Relaxed crystal structures

TaCoB2 (Pnma), relaxed in r2SCAN:
{"group": "Pnma", "cell": {"a": 5.337, "b": 3.246, "c": 8.693}, "sites": [["Ta", "4c", 0.1353, 0.75, 0.1376], ["Co", "4c", 0.6349, 0.75, 0.0627], ["B", "4c", 0.4704, 0.25, 0.167], ["B", "4c", 0.8037, 0.25, 0.1594]]}

NbCoB2 (Pnma), relaxed in r2SCAN:
{"group": "Pnma", "cell": {"a": 5.36, "b": 3.251, "c": 8.729}, "sites": [["Nb", "4c", 0.1352, 0.75, 0.1382], ["Co", "4c", 0.6338, 0.75, 0.0632], ["B", "4c", 0.4706, 0.25, 0.166], ["B", "4c", 0.8021, 0.25, 0.1605]]}

VCoB2 (Pnma), relaxed in r2SCAN:
{"group": "Pnma", "cell": {"a": 5.125, "b": 3.106, "c": 8.615}, "sites": [["V", "4c", 0.1467, 0.75, 0.1493], ["Co", "4c", 0.6502, 0.75, 0.0588], ["B", "4c", 0.4769, 0.25, 0.1667], ["B", "4c", 0.8233, 0.25, 0.1569]]}

VFeB2 (Amm2), relaxed in r2SCAN:
{"group": "Amm2", "cell": {"a": 2.934, "b": 2.998, "c": 7.794}, "sites": [["V", "2a", 0, 0, 0.146], ["Fe", "2b", 0.5, 0, 0.8563], ["B", "2a", 0, 0, 0.4336], ["B", "2b", 0.5, 0, 0.5643]]}

VFeB2 (Pmc21), relaxed in r2SCAN:
{"group": "Pmc2_1", "cell": {"a": 2.943, "b": 4.192, "c": 5.574}, "sites": [["V", "2a", 0, 0.8762, 0.177], ["Fe", "2b", 0.5, 0.6328, 0.8271], ["B", "2a", 0, 0.3704, 0.0366], ["B", "2b", 0.5, 0.1498, 0.9676]]}

VFeB2 (Imma), relaxed in r2SCAN:
{"group": "Imma", "cell": {"a": 2.993, "b": 2.907, "c": 15.719}, "sites": [["V", "4e", 0, 0.25, 0.5746], ["Fe", "4e", 0, 0.25, 0.179], ["B", "4e", 0, 0.25, 0.0315], ["B", "4e", 0, 0.25, 0.718]]}

VMnB2 (Amm2), relaxed in r2SCAN:
{"group": "Amm2", "cell": {"a": 2.948, "b": 3.037, "c": 7.857}, "sites": [["V", "2a", 0, 0, 0.146], ["Mn", "2b", 0.5, 0, 0.8554], ["B", "2a", 0, 0, 0.4358], ["B", "2b", 0.5, 0, 0.564]]}

WCoB2 (Pnma), relaxed in r2SCAN:
{"group": "Pnma", "cell": {"a": 5.216, "b": 3.14, "c": 8.851}, "sites": [["W", "4c", 0.1416, 0.75, 0.1507], ["Co", "4c", 0.6549, 0.75, 0.0579], ["B", "4c", 0.4727, 0.25, 0.1624], ["B", "4c", 0.8141, 0.25, 0.1613]]}

MoCoB2 (Pnma), relaxed in r2SCAN:
{"group": "Pnma", "cell": {"a": 5.844, "b": 3.109, "c": 7.957}, "sites": [["Mo", "4c", 0.8678, 0.25, 0.1263], ["Co", "4c", 0.4865, 0.75, 0.1141], ["B", "4c", 0.161, 0.75, 0.1736], ["B", "4c", 0.2671, 0.25, 0.0795]]}

MoFeB2 (Pnma), relaxed in r2SCAN:
{"group": "Pnma", "cell": {"a": 6.08, "b": 3.014, "c": 8.112}, "sites": [["Mo", "4c", 0.8687, 0.25, 0.1238], ["Fe", "4c", 0.49, 0.75, 0.1128], ["B", "4c", 0.1624, 0.75, 0.1729], ["B", "4c", 0.2527, 0.25, 0.0805]]}
